Relaxed structures from a DFT study of Sn on Ga's site at the Ga core of the Lomer edge dislocation in GaP (F-43m)

They can include metastable forms and reference structures, such as a clean host or a free molecule. Learned potentials proposed many of the starting structures, and made any amorphous part.

The defect in the dipole's cell (Ga279P280Sn, net moment 1 μB), relaxed in r2SCAN:
560
Lattice="19.1433 -19.3605 -1.9294 19.1434 19.3605 1.9258 0 0 15.4207" pbc="T T T"
Ga 19.165 -17.298 -0.002
P 17.371 -15.854 -0.002
P 21.183 -15.917 -0.003
Ga 19.664 -11.765 -0.001
Ga 23.496 -11.805 -0.002
Ga 15.911 -11.671 -0.001
Ga 12.147 -11.511 -0.001
P 25.493 -10.462 -0.003
P 21.599 -10.384 -0.002
P 10.208 -10.256 0
P 14.078 -10.262 -0.001
P 17.823 -10.335 -0.001
Ga 8.285 -6.426 0.004
Ga 12.124 -6.422 0.001
Ga 15.883 -6.315 0.002
Ga 19.605 -6.222 -0.001
Ga 23.464 -6.207 -0.002
Ga 27.388 -6.136 -0.003
Ga 31.316 -6.136 -0.003
P 10.203 -5.176 0.013
P 6.451 -5.032 0.007
P 13.961 -5.03 0.006
P 17.665 -4.842 0.001
P 21.478 -4.827 -0.002
P 25.365 -4.773 -0.002
P 33.338 -4.772 -0.003
P 29.352 -4.678 -0.003
Ga 8.987 -1.176 0.017
Ga 11.408 -1.163 0.045
Ga 5.309 -0.79 0.003
Ga 15.103 -0.784 0.005
Ga 1.457 -0.712 0.001
Ga 18.959 -0.712 0
Ga 22.845 -0.667 -0.002
Ga 35.859 -0.667 -0.004
Ga 26.782 -0.58 -0.003
Ga 31.921 -0.58 -0.003
P 18.783 -18.644 1.925
Ga 21.396 -14.551 1.925
Ga 17.591 -14.5 1.926
P 23.407 -13.202 1.925
P 19.549 -13.131 1.926
P 15.838 -12.993 1.926
Ga 10.208 -8.968 1.927
Ga 14.072 -8.971 1.927
Ga 17.831 -8.997 1.927
Ga 21.608 -8.995 1.926
Ga 25.489 -9.03 1.925
P 8.27 -7.711 1.931
P 12.144 -7.707 1.928
P 15.951 -7.627 1.929
P 19.696 -7.59 1.926
P 23.538 -7.612 1.925
P 27.416 -7.573 1.925
Ga 10.205 -3.882 1.932
Ga 6.567 -3.715 1.929
Ga 13.846 -3.712 1.928
Ga 17.477 -3.481 1.927
Ga 21.299 -3.451 1.926
Ga 25.238 -3.371 1.925
Ga 33.465 -3.37 1.924
Ga 29.351 -3.238 1.925
P 8.448 -2.431 1.931
P 11.963 -2.432 1.939
P 4.911 -2.128 1.929
P 15.503 -2.126 1.928
P 19.293 -2.062 1.926
P 23.154 -2.032 1.926
P 35.549 -2.031 1.924
P 27.161 -1.926 1.925
P 31.542 -1.926 1.925
Ga 7.858 1.84 1.931
Ga 12.556 1.845 1.932
Ga 3.882 2.017 1.929
Ga 16.534 2.019 1.928
Ga 20.395 2.063 1.926
Ga 24.166 2.124 1.925
Ga 34.537 2.124 1.924
Ga 27.701 2.566 1.926
Ga 31.002 2.566 1.924
P 10.208 2.987 1.928
P 5.989 3.333 1.927
P 14.427 3.335 1.927
P 18.377 3.444 1.926
P 22.188 3.507 1.925
P 25.758 3.77 1.925
P 32.944 3.77 1.924
P 29.351 4.115 1.925
Ga 8.271 7.417 1.928
Ga 12.146 7.42 1.928
Ga 16.066 7.559 1.929
Ga 19.896 7.596 1.926
Ga 23.648 7.69 1.925
Ga 27.412 7.849 1.925
P 10.208 8.879 1.927
P 14.068 8.9 1.927
P 17.962 8.979 1.927
P 21.737 9.027 1.926
P 25.481 9.099 1.925
Ga 23.674 13.045 1.928
Ga 19.954 13.14 1.926
Ga 16.097 13.155 1.927
P 18.081 14.535 1.926
P 21.893 14.519 1.927
Ga 19.165 -17.298 3.853
P 17.371 -15.854 3.853
P 21.183 -15.917 3.852
Ga 19.664 -11.766 3.853
Ga 23.496 -11.806 3.852
Ga 15.912 -11.671 3.853
Ga 12.147 -11.512 3.854
P 25.493 -10.462 3.852
P 21.599 -10.384 3.853
P 10.208 -10.257 3.854
P 14.078 -10.263 3.854
P 17.823 -10.336 3.853
Ga 8.29 -6.418 3.854
Ga 12.123 -6.415 3.854
Ga 15.878 -6.309 3.854
Ga 19.603 -6.22 3.853
Ga 23.462 -6.207 3.853
Ga 27.387 -6.136 3.852
Ga 31.316 -6.136 3.852
P 10.206 -5.166 3.854
P 6.457 -5.024 3.854
P 13.957 -5.023 3.854
P 17.663 -4.839 3.853
P 21.477 -4.827 3.853
P 25.365 -4.773 3.853
P 33.338 -4.772 3.852
P 29.352 -4.677 3.852
Ga 8.993 -1.183 3.854
Ga 11.415 -1.179 3.854
Ga 5.316 -0.787 3.855
Ga 15.096 -0.783 3.854
Ga 1.46 -0.711 3.855
Ga 18.956 -0.71 3.853
Ga 22.843 -0.667 3.853
Ga 35.86 -0.666 3.851
Ga 26.781 -0.58 3.852
Ga 31.921 -0.58 3.852
P 7.422 0.517 3.854
P 12.99 0.518 3.854
P 3.515 0.669 3.855
P 16.899 0.671 3.853
P 20.777 0.716 3.854
P 24.655 0.798 3.853
P 34.047 0.798 3.852
P 28.233 1.29 3.853
P 30.47 1.29 3.852
Ga 10.209 4.459 3.854
Ga 6.152 4.718 3.854
Ga 14.264 4.72 3.854
Ga 18.163 4.811 3.854
Ga 21.968 4.861 3.853
Ga 25.659 5.089 3.853
Ga 33.044 5.089 3.852
Ga 29.351 5.359 3.852
P 8.249 5.969 3.854
P 12.168 5.97 3.854
P 16.153 6.16 3.854
P 20.01 6.231 3.853
P 23.721 6.367 3.852
P 27.419 6.569 3.852
P 31.283 6.569 3.852
Ga 10.208 10.326 3.854
Ga 14.072 10.333 3.854
Ga 17.953 10.368 3.854
Ga 21.728 10.364 3.854
Ga 25.485 10.387 3.854
P 16.022 11.75 3.854
P 23.608 11.733 3.855
P 12.143 11.788 3.854
P 19.864 11.772 3.854
Ga 18.261 15.911 3.854
Ga 22.082 15.878 3.854
P 20.266 17.298 3.854
P 18.782 -18.644 5.78
Ga 17.591 -14.499 5.781
Ga 21.396 -14.55 5.779
P 23.406 -13.202 5.78
P 19.549 -13.13 5.781
P 15.837 -12.993 5.781
Ga 10.208 -8.968 5.781
Ga 14.072 -8.971 5.78
Ga 17.831 -8.997 5.78
Ga 21.608 -8.995 5.78
Ga 25.489 -9.03 5.78
P 8.27 -7.711 5.778
P 12.144 -7.707 5.779
P 15.951 -7.627 5.779
P 19.696 -7.59 5.78
P 23.538 -7.612 5.78
P 27.416 -7.573 5.78
Ga 10.205 -3.882 5.776
Ga 6.567 -3.715 5.78
Ga 13.846 -3.712 5.779
Ga 17.477 -3.481 5.78
Ga 21.299 -3.451 5.78
Ga 25.238 -3.371 5.78
Ga 33.465 -3.37 5.779
Ga 29.351 -3.238 5.78
P 8.448 -2.431 5.777
P 11.963 -2.432 5.77
P 4.911 -2.128 5.781
P 15.503 -2.126 5.779
P 19.292 -2.062 5.78
P 23.154 -2.032 5.781
P 35.549 -2.031 5.779
P 27.161 -1.926 5.78
P 31.542 -1.926 5.78
Ga 7.858 1.84 5.777
Ga 12.556 1.845 5.776
Ga 3.882 2.017 5.781
Ga 16.534 2.019 5.779
Ga 20.395 2.063 5.781
Ga 24.166 2.124 5.78
Ga 34.536 2.124 5.779
Ga 27.701 2.566 5.781
Ga 31.002 2.566 5.779
P 10.208 2.987 5.781
P 5.989 3.333 5.782
P 14.427 3.335 5.781
P 18.377 3.444 5.781
P 22.188 3.507 5.781
P 25.758 3.77 5.78
P 32.944 3.77 5.779
P 29.351 4.115 5.78
Ga 8.271 7.417 5.781
Ga 12.146 7.42 5.78
Ga 16.066 7.559 5.779
Ga 19.896 7.596 5.78
Ga 23.646 7.688 5.78
Ga 27.412 7.849 5.78
P 10.208 8.879 5.781
P 14.068 8.9 5.781
P 17.961 8.979 5.78
P 21.736 9.025 5.78
P 25.479 9.095 5.78
Ga 19.956 13.141 5.781
Ga 23.68 13.051 5.78
Ga 16.098 13.155 5.781
P 18.082 14.535 5.781
P 21.895 14.52 5.781
Ga 19.163 -17.298 7.708
P 17.371 -15.854 7.708
P 21.181 -15.916 7.707
Ga 19.664 -11.766 7.708
Ga 23.496 -11.806 7.707
Ga 15.911 -11.671 7.709
Ga 12.147 -11.511 7.709
P 25.493 -10.462 7.707
P 21.599 -10.384 7.708
P 10.208 -10.256 7.709
P 14.078 -10.262 7.708
P 17.823 -10.335 7.708
Ga 8.285 -6.426 7.705
Ga 12.124 -6.422 7.707
Ga 15.883 -6.315 7.705
Ga 19.605 -6.222 7.707
Ga 23.464 -6.207 7.707
Ga 27.388 -6.136 7.707
Ga 31.316 -6.136 7.707
P 10.203 -5.176 7.695
P 6.451 -5.032 7.702
P 13.961 -5.03 7.702
P 17.665 -4.842 7.706
P 21.478 -4.827 7.707
P 25.365 -4.773 7.708
P 33.338 -4.772 7.707
P 29.352 -4.678 7.707
Ga 8.987 -1.176 7.691
Ga 11.408 -1.163 7.664
Ga 5.309 -0.79 7.706
Ga 15.103 -0.784 7.702
Ga 1.457 -0.712 7.709
Ga 18.959 -0.712 7.707
Ga 22.845 -0.667 7.708
Ga 35.859 -0.667 7.706
Ga 26.782 -0.58 7.707
Ga 31.92 -0.58 7.707
P 7.416 0.518 7.705
P 12.994 0.521 7.706
P 3.513 0.67 7.71
P 16.902 0.671 7.707
P 20.778 0.717 7.708
P 24.656 0.798 7.708
P 34.047 0.798 7.707
P 28.233 1.29 7.708
P 30.47 1.29 7.707
Ga 10.21 4.461 7.702
Ga 6.152 4.72 7.707
Ga 14.268 4.73 7.7
Ga 18.165 4.812 7.707
Ga 21.969 4.862 7.708
Ga 25.659 5.089 7.708
Ga 33.044 5.089 7.707
Ga 29.352 5.359 7.708
P 8.249 5.969 7.709
P 12.169 5.972 7.708
P 16.157 6.164 7.707
P 20.011 6.232 7.708
P 23.722 6.367 7.708
P 27.419 6.569 7.708
P 31.284 6.569 7.707
Ga 10.209 10.326 7.709
Ga 14.072 10.332 7.709
Ga 17.952 10.367 7.708
Ga 21.728 10.364 7.707
Ga 25.485 10.387 7.707
P 16.022 11.75 7.709
P 23.607 11.733 7.705
P 12.143 11.787 7.709
P 19.863 11.771 7.708
Ga 18.261 15.911 7.709
Ga 22.082 15.878 7.708
P 20.266 17.298 7.708
P 11.974 -2.482 9.545
P 18.775 -18.643 9.636
Ga 21.396 -14.55 9.635
Ga 17.591 -14.499 9.636
P 23.407 -13.202 9.635
P 19.549 -13.13 9.636
P 15.838 -12.993 9.636
Ga 10.207 -8.97 9.636
Ga 14.073 -8.972 9.636
Ga 17.831 -8.998 9.636
Ga 21.608 -8.996 9.636
Ga 25.489 -9.03 9.635
P 8.272 -7.707 9.637
P 12.143 -7.708 9.635
P 15.951 -7.627 9.635
P 19.696 -7.59 9.635
P 23.538 -7.613 9.635
P 27.417 -7.574 9.635
Ga 10.194 -3.917 9.624
Ga 6.546 -3.734 9.63
Ga 13.882 -3.738 9.636
Ga 17.489 -3.489 9.634
Ga 21.303 -3.452 9.635
Ga 25.24 -3.372 9.635
Ga 33.464 -3.371 9.634
Ga 29.352 -3.239 9.635
P 8.44 -2.459 9.6
P 4.906 -2.131 9.634
P 15.513 -2.13 9.628
P 19.297 -2.063 9.635
P 23.156 -2.032 9.636
P 35.547 -2.031 9.634
P 27.162 -1.927 9.635
P 31.541 -1.926 9.635
Ga 7.853 1.842 9.622
Ga 12.56 1.88 9.603
Ga 3.878 2.017 9.635
Ga 16.541 2.02 9.631
Ga 20.398 2.063 9.635
Ga 24.167 2.124 9.636
Ga 34.536 2.124 9.635
Ga 27.701 2.566 9.636
Ga 31.002 2.566 9.634
P 10.21 2.992 9.636
P 5.988 3.336 9.636
P 14.438 3.349 9.63
P 18.381 3.447 9.636
P 22.19 3.507 9.636
P 25.759 3.77 9.636
P 32.944 3.77 9.635
P 29.351 4.115 9.635
Ga 8.271 7.418 9.636
Ga 12.147 7.42 9.635
Ga 16.066 7.558 9.636
Ga 19.896 7.596 9.636
Ga 23.648 7.69 9.636
Ga 27.412 7.849 9.635
P 10.209 8.879 9.637
P 14.068 8.9 9.637
P 17.961 8.978 9.636
P 21.737 9.027 9.636
P 25.481 9.099 9.636
Ga 23.674 13.045 9.633
Ga 19.954 13.139 9.636
Ga 16.097 13.155 9.636
P 18.081 14.534 9.636
P 21.893 14.519 9.634
Ga 19.163 -17.298 11.564
P 17.371 -15.854 11.564
P 21.181 -15.915 11.564
Ga 19.664 -11.766 11.564
Ga 23.496 -11.806 11.563
Ga 15.912 -11.671 11.564
Ga 12.147 -11.512 11.564
P 25.493 -10.462 11.563
P 21.6 -10.384 11.563
P 10.208 -10.256 11.565
P 14.078 -10.262 11.564
P 17.823 -10.335 11.564
Ga 8.289 -6.422 11.565
Ga 12.124 -6.427 11.564
Ga 15.887 -6.318 11.564
Ga 19.607 -6.224 11.563
Ga 23.464 -6.208 11.563
Ga 27.388 -6.136 11.563
Ga 31.316 -6.136 11.563
P 10.209 -5.168 11.565
P 6.454 -5.029 11.565
P 13.961 -5.035 11.564
P 17.667 -4.842 11.564
P 21.479 -4.827 11.563
P 25.366 -4.773 11.563
P 33.338 -4.772 11.562
P 29.352 -4.678 11.563
Ga 8.759 -1.265 11.564
Sn 11.365 -1.14 11.565
Ga 5.272 -0.794 11.565
Ga 15.162 -0.807 11.564
Ga 1.447 -0.714 11.565
Ga 18.973 -0.714 11.564
Ga 22.849 -0.668 11.564
Ga 35.856 -0.667 11.562
Ga 26.783 -0.581 11.563
Ga 31.92 -0.58 11.563
P 7.37 0.549 11.565
P 13.101 0.613 11.564
P 3.494 0.676 11.566
P 16.924 0.68 11.563
P 20.786 0.718 11.564
P 24.659 0.799 11.563
P 34.045 0.799 11.562
P 28.233 1.29 11.564
P 30.47 1.29 11.562
Ga 10.212 4.464 11.565
Ga 6.154 4.72 11.565
Ga 14.265 4.728 11.564
Ga 18.165 4.812 11.564
Ga 21.969 4.862 11.564
Ga 25.659 5.089 11.563
Ga 33.044 5.09 11.562
Ga 29.352 5.359 11.563
P 8.25 5.969 11.565
P 12.169 5.973 11.564
P 16.156 6.162 11.564
P 20.011 6.232 11.563
P 23.722 6.368 11.563
P 27.419 6.569 11.563
P 31.284 6.57 11.562
Ga 10.209 10.326 11.565
Ga 14.072 10.332 11.564
Ga 17.952 10.367 11.564
Ga 21.729 10.364 11.563
Ga 25.486 10.389 11.564
P 16.022 11.749 11.564
P 23.608 11.734 11.562
P 12.144 11.787 11.565
P 19.864 11.771 11.563
Ga 18.259 15.909 11.563
Ga 22.076 15.873 11.562
P 20.264 17.297 11.563
P 18.782 -18.644 13.491
Ga 17.591 -14.499 13.492
Ga 21.396 -14.55 13.492
P 23.406 -13.202 13.491
P 19.549 -13.13 13.492
P 15.837 -12.993 13.492
Ga 10.207 -8.97 13.493
Ga 14.073 -8.972 13.492
Ga 17.831 -8.998 13.492
Ga 21.608 -8.996 13.491
Ga 25.489 -9.03 13.49
P 8.272 -7.707 13.493
P 12.143 -7.708 13.493
P 15.951 -7.627 13.493
P 19.696 -7.59 13.492
P 23.538 -7.613 13.491
P 27.417 -7.573 13.49
Ga 10.194 -3.917 13.505
Ga 6.546 -3.734 13.5
Ga 13.882 -3.738 13.493
Ga 17.489 -3.489 13.493
Ga 21.303 -3.452 13.491
Ga 25.24 -3.372 13.491
Ga 33.464 -3.371 13.49
Ga 29.352 -3.239 13.49
P 8.44 -2.459 13.529
P 4.906 -2.131 13.496
P 15.513 -2.13 13.5
P 19.297 -2.063 13.492
P 23.156 -2.032 13.492
P 35.548 -2.031 13.489
P 27.162 -1.927 13.49
P 31.541 -1.926 13.49
Ga 7.853 1.842 13.507
Ga 12.56 1.88 13.526
Ga 3.878 2.017 13.496
Ga 16.541 2.02 13.497
Ga 20.398 2.063 13.492
Ga 24.167 2.124 13.491
Ga 34.536 2.124 13.49
Ga 27.701 2.566 13.491
Ga 31.002 2.566 13.489
P 10.21 2.991 13.493
P 5.988 3.336 13.494
P 14.438 3.349 13.498
P 18.381 3.447 13.493
P 22.19 3.508 13.491
P 25.759 3.77 13.491
P 32.944 3.77 13.49
P 29.351 4.115 13.49
Ga 8.272 7.417 13.493
Ga 12.147 7.42 13.494
Ga 16.066 7.558 13.493
Ga 19.896 7.596 13.491
Ga 23.647 7.689 13.491
Ga 27.412 7.849 13.491
P 10.209 8.879 13.492
P 14.068 8.9 13.492
P 17.961 8.978 13.492
P 21.736 9.026 13.491
P 25.481 9.098 13.491
Ga 23.675 13.046 13.491
Ga 19.955 13.139 13.491
Ga 16.097 13.154 13.492
P 18.082 14.534 13.492
P 21.894 14.519 13.491
P 11.974 -2.482 13.585
P 7.416 0.518 15.424
P 12.994 0.521 15.423
P 3.513 0.67 15.421
P 16.902 0.671 15.42
P 20.778 0.717 15.419
P 24.656 0.798 15.418
P 34.047 0.798 15.417
P 28.233 1.29 15.419
P 30.47 1.29 15.417
Ga 10.209 4.461 15.426
Ga 6.152 4.72 15.423
Ga 14.268 4.73 15.428
Ga 18.165 4.813 15.421
Ga 21.969 4.862 15.419
Ga 25.659 5.089 15.418
Ga 33.044 5.09 15.418
Ga 29.352 5.359 15.418
P 8.249 5.97 15.42
P 12.169 5.972 15.421
P 16.157 6.164 15.422
P 20.012 6.232 15.419
P 23.722 6.368 15.419
P 27.419 6.569 15.418
P 31.283 6.57 15.418
Ga 10.209 10.326 15.42
Ga 14.072 10.332 15.42
Ga 17.952 10.367 15.419
Ga 21.728 10.364 15.419
Ga 25.486 10.389 15.418
P 16.022 11.75 15.42
P 23.608 11.734 15.419
P 12.144 11.787 15.42
P 19.864 11.771 15.419
Ga 18.259 15.909 15.42
Ga 22.076 15.874 15.42
P 20.264 17.297 15.42
